Relaxed structures from a DFT study of a single Cu adatom on Cu(100) with W in a quarter of its top layer

They can include metastable forms and reference structures, such as a clean host or a free molecule. Learned potentials proposed many of the starting structures, and made any amorphous part.

A clean slab (Cu76W4), relaxed in r2SCAN+rVV10 with the first 32 atoms held:
80
Lattice="10.0709 0 0 0 10.0709 0 0 0 22.6" pbc="T T F"
Cu 0 0 2
Cu 2.518 0 2
Cu 5.035 0 2
Cu 7.553 0 2
Cu 0 2.518 2
Cu 2.518 2.518 2
Cu 5.035 2.518 2
Cu 7.553 2.518 2
Cu 0 5.035 2
Cu 2.518 5.035 2
Cu 5.035 5.035 2
Cu 7.553 5.035 2
Cu 0 7.553 2
Cu 2.518 7.553 2
Cu 5.035 7.553 2
Cu 7.553 7.553 2
Cu 1.259 1.259 3.78
Cu 3.776 1.259 3.78
Cu 6.294 1.259 3.78
Cu 8.812 1.259 3.78
Cu 1.259 3.776 3.78
Cu 3.776 3.776 3.78
Cu 6.294 3.776 3.78
Cu 8.812 3.776 3.78
Cu 1.259 6.294 3.78
Cu 3.776 6.294 3.78
Cu 6.294 6.294 3.78
Cu 8.812 6.294 3.78
Cu 1.259 8.812 3.78
Cu 3.776 8.812 3.78
Cu 6.294 8.812 3.78
Cu 8.812 8.812 3.78
Cu 0 0 5.561
Cu 2.518 0 5.57
Cu 5.035 0 5.561
Cu 7.553 0 5.57
Cu 0 2.518 5.57
Cu 2.518 2.518 5.56
Cu 5.035 2.518 5.57
Cu 7.553 2.518 5.56
Cu 0 5.035 5.561
Cu 2.518 5.035 5.57
Cu 5.035 5.035 5.561
Cu 7.553 5.035 5.57
Cu 0 7.553 5.57
Cu 2.518 7.553 5.56
Cu 5.035 7.553 5.57
Cu 7.553 7.553 5.56
Cu 1.258 1.258 7.361
Cu 3.777 1.258 7.361
Cu 6.294 1.258 7.361
Cu 8.813 1.258 7.361
Cu 1.258 3.777 7.361
Cu 3.777 3.777 7.361
Cu 6.294 3.777 7.361
Cu 8.813 3.777 7.361
Cu 1.258 6.293 7.361
Cu 3.777 6.293 7.361
Cu 6.294 6.293 7.361
Cu 8.813 6.293 7.361
Cu 1.258 8.813 7.361
Cu 3.777 8.813 7.361
Cu 6.294 8.813 7.361
Cu 8.813 8.813 7.361
Cu 2.518 0 9.087
Cu 7.553 0 9.087
Cu 0 2.518 9.087
Cu 5.035 2.518 9.087
Cu 2.518 5.035 9.087
Cu 7.553 5.035 9.087
Cu 0 7.553 9.087
Cu 5.035 7.553 9.087
Cu 2.518 2.518 9.168
Cu 7.553 2.518 9.168
Cu 2.518 7.553 9.168
Cu 7.553 7.553 9.168
W 0 0 9.315
W 5.035 0 9.315
W 0 5.035 9.315
W 5.035 5.035 9.315

A clean slab (Cu76W4), relaxed in PBEsol with the first 32 atoms held:
80
Lattice="10.08 0 0 0 10.08 0 0 0 22.6203" pbc="T T F"
Cu 0 0 2.002
Cu 2.52 0 2.002
Cu 5.04 0 2.002
Cu 7.56 0 2.002
Cu 0 2.52 2.002
Cu 2.52 2.52 2.002
Cu 5.04 2.52 2.002
Cu 7.56 2.52 2.002
Cu 0 5.04 2.002
Cu 2.52 5.04 2.002
Cu 5.04 5.04 2.002
Cu 7.56 5.04 2.002
Cu 0 7.56 2.002
Cu 2.52 7.56 2.002
Cu 5.04 7.56 2.002
Cu 7.56 7.56 2.002
Cu 1.26 1.26 3.784
Cu 3.78 1.26 3.784
Cu 6.3 1.26 3.784
Cu 8.82 1.26 3.784
Cu 1.26 3.78 3.784
Cu 3.78 3.78 3.784
Cu 6.3 3.78 3.784
Cu 8.82 3.78 3.784
Cu 1.26 6.3 3.784
Cu 3.78 6.3 3.784
Cu 6.3 6.3 3.784
Cu 8.82 6.3 3.784
Cu 1.26 8.82 3.784
Cu 3.78 8.82 3.784
Cu 6.3 8.82 3.784
Cu 8.82 8.82 3.784
Cu 0 0 5.561
Cu 2.52 0 5.57
Cu 5.04 0 5.561
Cu 7.56 0 5.57
Cu 0 2.52 5.57
Cu 2.52 2.52 5.566
Cu 5.04 2.52 5.57
Cu 7.56 2.52 5.566
Cu 0 5.04 5.561
Cu 2.52 5.04 5.57
Cu 5.04 5.04 5.561
Cu 7.56 5.04 5.57
Cu 0 7.56 5.57
Cu 2.52 7.56 5.566
Cu 5.04 7.56 5.57
Cu 7.56 7.56 5.566
Cu 1.256 1.256 7.365
Cu 3.783 1.256 7.365
Cu 6.296 1.256 7.365
Cu 8.823 1.256 7.365
Cu 1.256 3.783 7.365
Cu 3.783 3.783 7.365
Cu 6.296 3.783 7.365
Cu 8.823 3.783 7.365
Cu 1.256 6.296 7.365
Cu 3.783 6.296 7.365
Cu 6.296 6.296 7.365
Cu 8.823 6.296 7.365
Cu 1.256 8.823 7.365
Cu 3.783 8.823 7.365
Cu 6.296 8.823 7.365
Cu 8.823 8.823 7.365
Cu 2.52 0 9.089
Cu 7.56 0 9.089
Cu 0 2.52 9.089
Cu 5.04 2.52 9.089
Cu 2.52 5.04 9.089
Cu 7.56 5.04 9.089
Cu 0 7.56 9.089
Cu 5.04 7.56 9.089
Cu 2.52 2.52 9.175
Cu 7.56 2.52 9.175
Cu 2.52 7.56 9.175
Cu 7.56 7.56 9.175
W 0 0 9.27
W 5.04 0 9.27
W 0 5.04 9.27
W 5.04 5.04 9.27

A clean slab (Cu76W4), relaxed in RPBE with the first 32 atoms held:
80
Lattice="10.3891 0 0 0 10.3891 0 0 0 23.3142" pbc="T T F"
Cu 0 0 2.063
Cu 2.597 0 2.063
Cu 5.194 0 2.063
Cu 7.792 0 2.063
Cu 0 2.597 2.063
Cu 2.597 2.597 2.063
Cu 5.194 2.597 2.063
Cu 7.792 2.597 2.063
Cu 0 5.194 2.063
Cu 2.597 5.194 2.063
Cu 5.194 5.194 2.063
Cu 7.792 5.194 2.063
Cu 0 7.792 2.063
Cu 2.597 7.792 2.063
Cu 5.194 7.792 2.063
Cu 7.792 7.792 2.063
Cu 1.299 1.299 3.9
Cu 3.896 1.299 3.9
Cu 6.493 1.299 3.9
Cu 9.09 1.299 3.9
Cu 1.299 3.896 3.9
Cu 3.896 3.896 3.9
Cu 6.493 3.896 3.9
Cu 9.09 3.896 3.9
Cu 1.299 6.493 3.9
Cu 3.896 6.493 3.9
Cu 6.493 6.493 3.9
Cu 9.09 6.493 3.9
Cu 1.299 9.09 3.9
Cu 3.896 9.09 3.9
Cu 6.493 9.09 3.9
Cu 9.09 9.09 3.9
Cu 0 0 5.732
Cu 2.597 0 5.741
Cu 5.194 0 5.732
Cu 7.792 0 5.741
Cu 0 2.597 5.741
Cu 2.597 2.597 5.734
Cu 5.194 2.597 5.741
Cu 7.792 2.597 5.734
Cu 0 5.194 5.732
Cu 2.597 5.194 5.741
Cu 5.194 5.194 5.732
Cu 7.792 5.194 5.741
Cu 0 7.792 5.741
Cu 2.597 7.792 5.734
Cu 5.194 7.792 5.741
Cu 7.792 7.792 5.734
Cu 1.297 1.297 7.589
Cu 3.898 1.297 7.589
Cu 6.491 1.297 7.589
Cu 9.092 1.297 7.589
Cu 1.297 3.898 7.589
Cu 3.898 3.898 7.589
Cu 6.491 3.898 7.589
Cu 9.092 3.898 7.589
Cu 1.297 6.491 7.589
Cu 3.898 6.491 7.589
Cu 6.491 6.491 7.589
Cu 9.092 6.491 7.589
Cu 1.297 9.092 7.589
Cu 3.898 9.092 7.589
Cu 6.491 9.092 7.589
Cu 9.092 9.092 7.589
Cu 2.597 0 9.363
Cu 7.792 0 9.363
Cu 0 2.597 9.363
Cu 2.597 2.597 9.442
Cu 5.194 2.597 9.363
Cu 7.792 2.597 9.442
Cu 2.597 5.194 9.363
Cu 7.792 5.194 9.363
Cu 0 7.792 9.363
Cu 2.597 7.792 9.442
Cu 5.194 7.792 9.363
Cu 7.792 7.792 9.442
W 0 0 9.529
W 5.194 0 9.529
W 0 5.194 9.529
W 5.194 5.194 9.529
